Relaxed structures: Im-3m Na(100) on P21/c Co2Al9(001)

9 cells of Na(100) on 4 of Co2Al9(001), with [010] along [100]; the film is strained by −0.9% and −2.4% in the plane and +2.8% along its normal. The learned potential PET-MAD placed the film on the substrate, for up to three pairs of terminations. DFT then relaxed up to 6 Å on each side of the interface, with the rest of the substrate held and the rest of the film rigid, and the same atoms of each slab alone.

The interface (Al108Co24Na54), relaxed in r2SCAN+rVV10:
186
Lattice="12.2539 0 0 0 12.4311 0 0 0 38.4" pbc="T T F"
Al 6.042 0.466 7.441
Al 12.169 0.466 7.441
Al 6.042 6.682 7.441
Al 12.169 6.682 7.441
Al 2.478 1.768 7.549
Al 8.605 1.768 7.549
Al 4.757 3.06 7.521
Al 10.884 3.06 7.521
Al 2.478 7.984 7.549
Al 8.605 7.984 7.549
Al 4.757 9.276 7.521
Al 10.884 9.276 7.521
Al 1.151 4.339 7.616
Al 7.278 4.339 7.616
Al 1.151 10.555 7.616
Al 7.278 10.555 7.616
Al 3.618 5.468 7.996
Al 9.745 5.468 7.996
Al 3.618 11.684 7.996
Al 9.745 11.684 7.996
Co 0.536 2.356 8.835
Co 6.663 2.356 8.835
Co 0.536 8.572 8.835
Co 6.663 8.572 8.835
Al 1.474 0.222 9.61
Al 7.601 0.222 9.61
Al 4.536 1.359 9.575
Al 10.662 1.359 9.575
Al 1.474 6.437 9.61
Al 7.601 6.437 9.61
Al 4.536 7.575 9.575
Al 10.662 7.575 9.575
Al 2.643 3.346 9.774
Al 8.77 3.346 9.774
Al 5.651 4.42 9.791
Al 11.778 4.42 9.791
Al 2.643 9.562 9.774
Al 8.77 9.562 9.774
Al 5.651 10.636 9.791
Al 11.778 10.636 9.791
Co 3.576 5.493 10.42
Co 9.703 5.493 10.42
Co 3.576 11.708 10.42
Co 9.703 11.708 10.42
Al 0.484 2.414 11.37
Al 6.611 2.414 11.37
Al 0.484 8.63 11.37
Al 6.611 8.63 11.37
Al 2.947 1.211 11.776
Al 9.074 1.211 11.776
Al 1.625 4.986 11.83
Al 7.752 4.986 11.83
Al 5.352 6.21 11.783
Al 11.479 6.21 11.783
Al 2.947 7.426 11.776
Al 9.074 7.426 11.776
Al 1.625 11.202 11.83
Al 7.752 11.202 11.83
Al 5.352 12.426 11.783
Al 11.479 12.426 11.783
Al 4.079 3.813 12.125
Al 10.206 3.813 12.125
Al 4.079 10.029 12.125
Al 10.206 10.029 12.125
Co 0.981 0.73 13.165
Co 7.108 0.73 13.165
Co 0.981 6.946 13.165
Co 7.108 6.946 13.165
Al 4.976 1.745 13.72
Al 11.114 1.775 13.681
Al 1.899 2.893 13.739
Al 8.011 2.897 13.738
Al 11.12 7.986 13.708
Al 8.059 9.08 13.668
Al 5.088 8.077 13.778
Al 1.896 9.108 13.762
Al 3.122 6.01 14.037
Al 6.138 11.012 14.05
Al 3.03 12.165 13.961
Al 9.228 12.199 14.028
Al 12.229 4.944 14.075
Al 6.107 4.983 14.104
Al 9.188 5.972 14.06
Al 12.23 11.161 14.075
Co 4.025 3.843 14.57
Co 10.157 3.813 14.59
Co 10.16 10.045 14.603
Co 4.02 10.06 14.599
Al 7.124 0.645 15.638
Al 1.022 0.658 15.629
Al 1.012 6.891 15.626
Al 7.054 7.019 15.623
Al 5.856 3.044 15.849
Al 9.448 1.976 15.925
Al 11.995 3.013 15.852
Al 3.381 8.151 15.924
Al 9.468 8.17 15.91
Al 12.001 9.266 15.88
Al 8.076 10.438 15.865
Al 3.355 2.035 15.961
Al 1.995 4.351 16.006
Al 8.126 4.354 16.015
Al 2.074 10.555 16.052
Al 4.509 11.939 16.078
Al 4.496 5.457 16.41
Al 10.615 5.462 16.37
Al 10.614 11.688 16.415
Al 5.441 9.559 16.7
Co 1.374 2.391 17.411
Co 7.514 2.394 17.4
Co 1.368 8.58 17.419
Co 7.563 8.643 17.397
Al 5.334 1.294 17.891
Al 2.654 0.367 17.984
Al 5.779 7.15 18.044
Al 6.829 11.421 17.977
Al 12.046 0.862 18.127
Al 8.801 6.809 18.095
Al 12.054 7.027 18.133
Al 8.955 0.642 18.198
Al 2.795 6.848 18.18
Al 3.217 3.557 18.333
Al 12.121 3.847 18.442
Al 3.165 9.737 18.414
Al 9.156 10.066 18.364
Al 0.118 10.284 18.404
Co 4.578 11.526 18.382
Al 9.03 3.744 18.533
Al 6.087 3.912 18.47
Co 10.534 5.446 18.738
Co 4.446 5.426 18.873
Co 10.669 11.674 18.898
Na 6.238 9.398 20.04
Na 6.803 1.196 20.412
Na 10.382 8.334 20.429
Na 1.714 1.791 20.484
Na 1.631 5.224 20.578
Na 7.263 5.799 20.552
Na 1.477 8.539 20.596
Na 10.492 1.822 20.689
Na 3.903 11.572 21.167
Na 10.577 5.132 21.378
Na 8.853 11.269 21.428
Na 4.558 3.622 21.477
Na 4.33 7.132 21.48
Na 12.246 11.44 21.561
Na 8.174 3.311 22.888
Na 8.366 7.62 23.147
Na 0.296 3.205 23.299
Na 0.043 7.322 23.322
Na 6.031 9.793 24.135
Na 2.49 0.914 24.222
Na 6.138 1 24.243
Na 2.382 9.624 24.238
Na 10.246 0.982 24.443
Na 2.576 5.393 24.427
Na 6.118 5.423 24.552
Na 10.441 9.84 24.558
Na 10.236 5.249 24.933
Na 0.152 3.284 26.775
Na 4.237 3.284 26.775
Na 8.322 3.284 26.775
Na 0.152 7.428 26.775
Na 4.237 7.428 26.775
Na 8.322 7.428 26.775
Na 0.152 11.571 26.775
Na 4.237 11.571 26.775
Na 8.322 11.571 26.775
Na 2.186 1.201 28.909
Na 6.27 1.201 28.909
Na 10.355 1.201 28.909
Na 2.186 5.345 28.909
Na 6.27 5.345 28.909
Na 10.355 5.345 28.909
Na 2.186 9.489 28.909
Na 6.27 9.489 28.909
Na 10.355 9.489 28.909
Na 0.145 3.277 31.075
Na 4.229 3.277 31.075
Na 8.314 3.277 31.075
Na 0.145 7.42 31.075
Na 4.229 7.42 31.075
Na 8.314 7.42 31.075
Na 0.145 11.564 31.075
Na 4.229 11.564 31.075
Na 8.314 11.564 31.075

The strained slab of Im-3m Na(100) alone (Na54), relaxed in r2SCAN+rVV10:
54
Lattice="12.2539 0 0 0 12.4311 0 0 0 24" pbc="T T F"
Na 2.184 1.231 6.627
Na 6.282 1.22 6.622
Na 10.361 1.213 6.624
Na 2.203 5.381 6.622
Na 6.29 5.369 6.618
Na 10.382 5.359 6.611
Na 2.199 9.507 6.644
Na 6.278 9.507 6.625
Na 10.369 9.504 6.631
Na 0.151 3.295 8.847
Na 4.244 3.297 8.841
Na 8.327 3.296 8.841
Na 0.143 7.432 8.845
Na 4.246 7.428 8.845
Na 8.321 7.426 8.841
Na 0.154 11.587 8.84
Na 4.246 11.59 8.845
Na 8.32 11.577 8.845
Na 2.193 1.22 10.961
Na 6.284 1.218 10.968
Na 10.363 1.218 10.965
Na 2.195 5.366 10.962
Na 6.287 5.355 10.968
Na 10.365 5.363 10.964
Na 2.194 9.509 10.951
Na 6.284 9.503 10.962
Na 10.366 9.51 10.958
Na 0.157 3.293 13.088
Na 4.242 3.293 13.088
Na 8.327 3.293 13.088
Na 0.157 7.436 13.088
Na 4.242 7.436 13.088
Na 8.327 7.436 13.088
Na 0.157 11.58 13.088
Na 4.242 11.58 13.088
Na 8.327 11.58 13.088
Na 2.191 1.21 15.222
Na 6.275 1.21 15.222
Na 10.36 1.21 15.222
Na 2.191 5.354 15.222
Na 6.275 5.354 15.222
Na 10.36 5.354 15.222
Na 2.191 9.498 15.222
Na 6.275 9.498 15.222
Na 10.36 9.498 15.222
Na 0.15 3.286 17.389
Na 4.234 3.286 17.389
Na 8.319 3.286 17.389
Na 0.15 7.429 17.389
Na 4.234 7.429 17.389
Na 8.319 7.429 17.389
Na 0.15 11.573 17.389
Na 4.234 11.573 17.389
Na 8.319 11.573 17.389

The interface (Al108Co24Na54), relaxed in r2SCAN+rVV10:
186
Lattice="12.2539 0 0 0 12.4311 0 0 0 38.4" pbc="T T F"
Co 0.541 2.336 7.21
Co 6.668 2.336 7.21
Co 0.541 8.552 7.21
Co 6.668 8.552 7.21
Al 4.911 0.927 7.347
Al 11.038 0.927 7.347
Al 4.911 7.142 7.347
Al 11.038 7.142 7.347
Al 1.907 0.555 7.402
Al 8.034 0.555 7.402
Al 1.907 6.771 7.402
Al 8.034 6.771 7.402
Al 2.31 3.698 7.634
Al 8.437 3.698 7.634
Al 5.255 4.049 7.643
Al 11.381 4.049 7.643
Al 2.31 9.914 7.634
Al 8.437 9.914 7.634
Al 5.255 10.265 7.643
Al 11.381 10.265 7.643
Co 3.601 5.516 8.42
Co 9.728 5.516 8.42
Co 3.601 11.731 8.42
Co 9.728 11.731 8.42
Al 0.497 2.427 9.494
Al 6.624 2.427 9.494
Al 0.497 8.642 9.494
Al 6.624 8.642 9.494
Al 2.998 1.248 9.834
Al 9.125 1.248 9.834
Al 2.998 7.463 9.834
Al 9.125 7.463 9.834
Al 1.662 5.065 9.911
Al 7.789 5.065 9.911
Al 5.331 6.162 9.868
Al 11.458 6.162 9.868
Al 1.662 11.28 9.911
Al 7.789 11.28 9.911
Al 5.331 12.378 9.868
Al 11.458 12.378 9.868
Al 4.024 3.788 10.197
Al 10.151 3.788 10.197
Al 4.024 10.004 10.197
Al 10.151 10.004 10.197
Co 0.986 0.729 11.229
Co 7.113 0.729 11.229
Co 0.986 6.945 11.229
Co 7.113 6.945 11.229
Al 5.015 1.821 11.744
Al 11.142 1.821 11.744
Al 5.015 8.037 11.744
Al 11.142 8.037 11.744
Al 1.908 2.89 11.783
Al 8.035 2.89 11.783
Al 1.908 9.106 11.783
Al 8.035 9.106 11.783
Al 6.107 4.902 12.104
Al 12.233 4.902 12.104
Al 3.09 5.996 12.095
Al 9.217 5.996 12.095
Al 6.107 11.118 12.104
Al 12.233 11.118 12.104
Al 3.09 12.211 12.095
Al 9.217 12.211 12.095
Co 4.002 3.838 12.639
Co 10.129 3.838 12.639
Co 4.002 10.053 12.639
Co 10.129 10.053 12.639
Al 0.921 0.679 13.697
Al 7.038 0.69 13.681
Al 0.903 6.9 13.699
Al 7.024 6.895 13.684
Al 3.354 1.904 14.01
Al 9.478 1.895 13.975
Al 5.754 3.104 14.036
Al 11.877 3.074 14.049
Al 3.344 8.113 14.011
Al 9.475 8.113 13.968
Al 5.736 9.304 14.035
Al 11.875 9.306 14.042
Al 8.142 10.531 14.027
Al 2.019 4.296 14.079
Al 8.16 4.312 14.059
Al 2.021 10.519 14.053
Al 10.633 5.514 14.427
Al 4.487 11.723 14.426
Al 10.618 11.728 14.419
Al 4.468 5.507 14.451
Co 1.396 2.354 15.432
Co 7.528 2.384 15.382
Co 1.38 8.595 15.414
Co 7.512 8.594 15.36
Al 5.479 1.28 16.015
Al 8.494 6.504 16.035
Al 2.357 0.231 16.119
Al 8.49 0.268 16.078
Al 11.618 1.246 16.065
Al 2.298 6.444 16.097
Al 5.441 7.514 16.062
Al 11.521 7.556 16.084
Al 9.673 3.274 16.241
Al 9.583 9.556 16.213
Al 3.505 3.285 16.31
Al 0.361 4.348 16.334
Al 6.492 4.432 16.301
Al 3.464 9.558 16.283
Al 6.56 10.643 16.258
Al 0.412 10.652 16.286
Co 4.393 5.455 16.926
Co 10.53 5.466 16.879
Co 4.462 11.669 16.876
Co 10.555 11.664 16.866
Al 7.501 8.52 17.735
Al 7.478 2.332 17.77
Al 1.344 8.597 17.828
Al 1.319 2.256 17.87
Al 8.563 4.906 18.198
Al 3.953 1.186 18.252
Al 10.05 1.184 18.286
Al 0.163 6.15 18.26
Al 3.806 7.41 18.253
Al 6.325 12.302 18.323
Al 2.474 4.835 18.369
Al 6.23 6.152 18.409
Al 9.949 7.334 18.447
Al 5.066 9.819 18.448
Al 11.024 9.803 18.435
Al 8.688 11.178 18.389
Al 2.65 11.195 18.515
Al 0.141 12.175 18.467
Al 5.043 3.649 18.603
Al 10.974 3.732 18.602
Na 7.942 1.354 20.614
Na 0.105 8.385 20.648
Na 7.411 9.236 20.61
Na 2.902 2.442 20.669
Na 11.837 1.768 20.756
Na 4.074 5.637 20.896
Na 3.421 8.949 20.853
Na 0.339 5.028 21.032
Na 7.658 5.198 20.99
Na 4.971 11.92 21.156
Na 10.215 11.258 21.257
Na 1.501 11.611 21.622
Na 9.867 7.276 22.451
Na 5.611 3.106 22.681
Na 9.908 3.381 22.8
Na 5.825 7.432 23.156
Na 1.851 7.157 23.373
Na 1.573 3.19 23.564
Na 11.68 0.75 24.5
Na 7.791 0.939 24.454
Na 11.874 9.569 24.495
Na 7.978 9.742 24.476
Na 3.77 0.864 24.607
Na 3.735 9.777 24.566
Na 7.814 5.22 24.857
Na 3.92 5.167 25.006
Na 11.698 5.4 24.976
Na 1.679 3.198 26.991
Na 5.764 3.198 26.991
Na 9.849 3.198 26.991
Na 1.679 7.342 26.991
Na 5.764 7.342 26.991
Na 9.849 7.342 26.991
Na 1.679 11.486 26.991
Na 5.764 11.486 26.991
Na 9.849 11.486 26.991
Na 3.713 1.116 29.125
Na 7.798 1.116 29.125
Na 11.882 1.116 29.125
Na 3.713 5.26 29.125
Na 7.798 5.26 29.125
Na 11.882 5.26 29.125
Na 3.713 9.403 29.125
Na 7.798 9.403 29.125
Na 11.882 9.403 29.125
Na 1.672 3.191 31.291
Na 5.756 3.191 31.291
Na 9.841 3.191 31.291
Na 1.672 7.335 31.291
Na 5.756 7.335 31.291
Na 9.841 7.335 31.291
Na 1.672 11.479 31.291
Na 5.756 11.479 31.291
Na 9.841 11.479 31.291
